Relaxed structures: CaZn7O8

The amount of Li in CaZn7O8 was varied, by putting it in place of one Zn atom (site 1 of 3) in cells of 32 and 16 atoms. In each cell the atoms and the lattice relaxed.

CaZn7O8 (P3m1), relaxed in SOGGA11 (VASP):
{"group": "P3m1", "cell": {"a": 6.722, "c": 5.357}, "sites": [["Ca", "1a", 0, 0, 0.0056], ["O", "1a", 0, 0, 0.431], ["O", "1b", "1/3", "2/3", 0.8714], ["O", "3d", 0.0015, 0.5008, 0.3697], ["O", "3d", 0.3575, 0.1788, 0.8735], ["Zn", "1b", "1/3", "2/3", 0.4876], ["Zn", "3d", 0.345, 0.1725, 0.5045], ["Zn", "3d", 0.5003, 0.0007, 0.9888]]}

CaZn7O8 (P3m1), relaxed in r2SCANh (VASP):
{"group": "P3m1", "cell": {"a": 6.61, "c": 5.248}, "sites": [["Ca", "1a", 0, 0, 0.9969], ["O", "1a", 0, 0, 0.4285], ["O", "1b", "1/3", "2/3", 0.8764], ["O", "3d", 0.0025, 0.5013, 0.3735], ["O", "3d", 0.3611, 0.1805, 0.8707], ["Zn", "1b", "1/3", "2/3", 0.4936], ["Zn", "3d", 0.343, 0.1715, 0.4989], ["Zn", "3d", 0.5, 0.0001, 0.9934]]}

CaZn7O8 (P3m1), relaxed in PBEsol+D3(BJ) (SIESTA):
{"group": "P3m1", "cell": {"a": 6.573, "c": 5.183}, "sites": [["Ca", "1a", 0, 0, 0.9956], ["O", "1a", 0, 0, 0.4273], ["O", "1b", "1/3", "2/3", 0.8783], ["O", "3d", 0.0032, 0.5016, 0.3749], ["O", "3d", 0.3595, 0.1798, 0.8719], ["Zn", "1b", "1/3", "2/3", 0.4951], ["Zn", "3d", 0.0001, 0.5001, 0.9929], ["Zn", "3d", 0.3435, 0.1717, 0.4965]]}

Li substituting for Zn (site 1 of 3) in CaZn7O8 (P3m1), 7.14% Li, relaxed in r2SCAN (VASP):
{"group": "P3m1", "cell": {"a": 6.597, "c": 10.503}, "sites": [["Ca", "1a", 0, 0, 0.0055], ["Ca", "1a", 0, 0, 0.4911], ["Li", "1b", "1/3", "2/3", 0.2458], ["O", "1a", 0, 0, 0.2228], ["O", "1a", 0, 0, 0.7086], ["O", "1b", "1/3", "2/3", 0.4426], ["O", "1b", "1/3", "2/3", 0.9372], ["O", "3d", 0.0022, 0.5011, 0.687], ["O", "3d", 0.359, 0.1795, 0.9341], ["O", "3d", 0.3659, 0.183, 0.4355], ["O", "3d", 0.5013, 0.0025, 0.1856], ["Zn", "1b", "1/3", "2/3", 0.7469], ["Zn", "3d", 0.0049, 0.5024, 0.496], ["Zn", "3d", 0.3412, 0.1706, 0.7484], ["Zn", "3d", 0.3499, 0.1749, 0.2487], ["Zn", "3d", 0.5002, 0.0005, 0.9997]]}

Li substituting for Zn (site 1 of 3) in CaZn7O8 (P3m1), 7.14% Li, relaxed in PBEsol (VASP):
{"group": "P3m1", "cell": {"a": 6.578, "c": 10.515}, "sites": [["Ca", "1a", 0, 0, 0.0053], ["Ca", "1a", 0, 0, 0.4929], ["Li", "1b", "1/3", "2/3", 0.2482], ["O", "1a", 0, 0, 0.2206], ["O", "1a", 0, 0, 0.7082], ["O", "1b", "1/3", "2/3", 0.4422], ["O", "1b", "1/3", "2/3", 0.9371], ["O", "3d", 0.002, 0.501, 0.6865], ["O", "3d", 0.3581, 0.179, 0.9341], ["O", "3d", 0.364, 0.182, 0.435], ["O", "3d", 0.501, 0.0019, 0.1856], ["Zn", "1b", "1/3", "2/3", 0.7472], ["Zn", "3d", 0.0046, 0.5023, 0.4958], ["Zn", "3d", 0.3411, 0.1706, 0.7489], ["Zn", "3d", 0.3492, 0.1746, 0.2485], ["Zn", "3d", 0.5003, 0.0005, 0.0002]]}

Li substituting for Zn (site 1 of 3) in CaZn7O8 (P3m1), 7.14% Li, relaxed in SOGGA11 (VASP):
{"group": "P3m1", "cell": {"a": 6.697, "c": 10.65}, "sites": [["Ca", "1a", 0, 0, 0.0084], ["Ca", "1a", 0, 0, 0.4904], ["Li", "1b", "1/3", "2/3", 0.245], ["O", "1a", 0, 0, 0.2237], ["O", "1a", 0, 0, 0.707], ["O", "1b", "1/3", "2/3", 0.4338], ["O", "1b", "1/3", "2/3", 0.9404], ["O", "3d", 0.0039, 0.5019, 0.6853], ["O", "3d", 0.0073, 0.5036, 0.188], ["O", "3d", 0.3559, 0.1779, 0.9341], ["O", "3d", 0.3647, 0.1824, 0.4357], ["Zn", "1b", "1/3", "2/3", 0.7517], ["Zn", "3d", 0.0074, 0.5037, 0.4939], ["Zn", "3d", 0.3422, 0.1711, 0.7476], ["Zn", "3d", 0.3574, 0.1787, 0.2482], ["Zn", "3d", 0.5037, 0.0075, 0.0022]]}

Li substituting for Zn (site 1 of 3) in CaZn7O8 (P3m1), 7.14% Li, relaxed in PBEsol+D3(BJ) (SIESTA):
{"group": "P3m1", "cell": {"a": 6.551, "c": 10.364}, "sites": [["Ca", "1a", 0, 0, 0.0046], ["Ca", "1a", 0, 0, 0.4912], ["Li", "1b", "1/3", "2/3", 0.248], ["O", "1a", 0, 0, 0.2216], ["O", "1a", 0, 0, 0.7083], ["O", "1b", "1/3", "2/3", 0.4403], ["O", "1b", "1/3", "2/3", 0.9366], ["O", "3d", 0.0016, 0.5008, 0.1871], ["O", "3d", 0.0022, 0.5011, 0.687], ["O", "3d", 0.3578, 0.1789, 0.9353], ["O", "3d", 0.364, 0.182, 0.436], ["Zn", "1b", "1/3", "2/3", 0.7457], ["Zn", "3d", 0.0008, 0.5004, 0.9996], ["Zn", "3d", 0.0052, 0.5026, 0.4954], ["Zn", "3d", 0.3418, 0.1709, 0.7482], ["Zn", "3d", 0.3501, 0.175, 0.2478]]}

Li substituting for Zn (site 1 of 3) in CaZn7O8 (P3m1), 14.3% Li, spin-polarized, relaxed in r2SCAN (VASP):
{"group": "P3m1", "cell": {"a": 6.581, "c": 5.236}, "sites": [["Ca", "1a", 0, 0, 0.9974], ["Li", "1b", "1/3", "2/3", 0.4942], ["O", "1a", 0, 0, 0.4347], ["O", "1b", "1/3", "2/3", 0.882], ["O", "3d", 0.3635, 0.1817, 0.8691], ["O", "3d", 0.5017, 0.0034, 0.371], ["Zn", "3d", 0.0049, 0.5024, 0.9966], ["Zn", "3d", 0.3474, 0.1737, 0.4955]]}

Li substituting for Zn (site 1 of 3) in CaZn7O8 (P3m1), 14.3% Li, spin-polarized, relaxed in PBEsol (VASP):
{"group": "P3m1", "cell": {"a": 6.558, "c": 5.249}, "sites": [["Ca", "1a", 0, 0, 0.9991], ["Li", "1b", "1/3", "2/3", 0.4947], ["O", "1a", 0, 0, 0.4318], ["O", "1b", "1/3", "2/3", 0.8812], ["O", "3d", 0.3621, 0.181, 0.8684], ["O", "3d", 0.5016, 0.0031, 0.3704], ["Zn", "3d", 0.0045, 0.5023, 0.9977], ["Zn", "3d", 0.3474, 0.1737, 0.4962]]}

Li substituting for Zn (site 1 of 3) in CaZn7O8 (P3m1), 14.3% Li, spin-polarized, relaxed in r2SCANh (VASP):
{"group": "P3m1", "cell": {"a": 6.574, "c": 5.22}, "sites": [["Ca", "1a", 0, 0, 0.0039], ["Li", "1b", "1/3", "2/3", 0.5056], ["O", "1a", 0, 0, 0.5658], ["O", "1b", "1/3", "2/3", 0.1182], ["O", "3d", 0.3633, 0.1817, 0.1304], ["O", "3d", 0.5019, 0.0038, 0.6289], ["Zn", "3d", 0.0049, 0.5025, 0.0038], ["Zn", "3d", 0.3473, 0.1737, 0.5041]]}

Li substituting for Zn (site 1 of 3) in CaZn7O8 (P3m1), 14.3% Li, spin-polarized, relaxed in PBEsol+D3(BJ) (SIESTA):
{"group": "P3m1", "cell": {"a": 6.538, "c": 5.16}, "sites": [["Ca", "1a", 0, 0, 0.0044], ["Li", "1b", "1/3", "2/3", 0.5082], ["O", "1a", 0, 0, 0.5664], ["O", "1b", "1/3", "2/3", 0.1243], ["O", "3d", 0.0006, 0.5003, 0.6262], ["O", "3d", 0.3622, 0.1811, 0.1284], ["Zn", "3d", 0.0057, 0.5028, 0.0037], ["Zn", "3d", 0.3482, 0.1741, 0.5055]]}
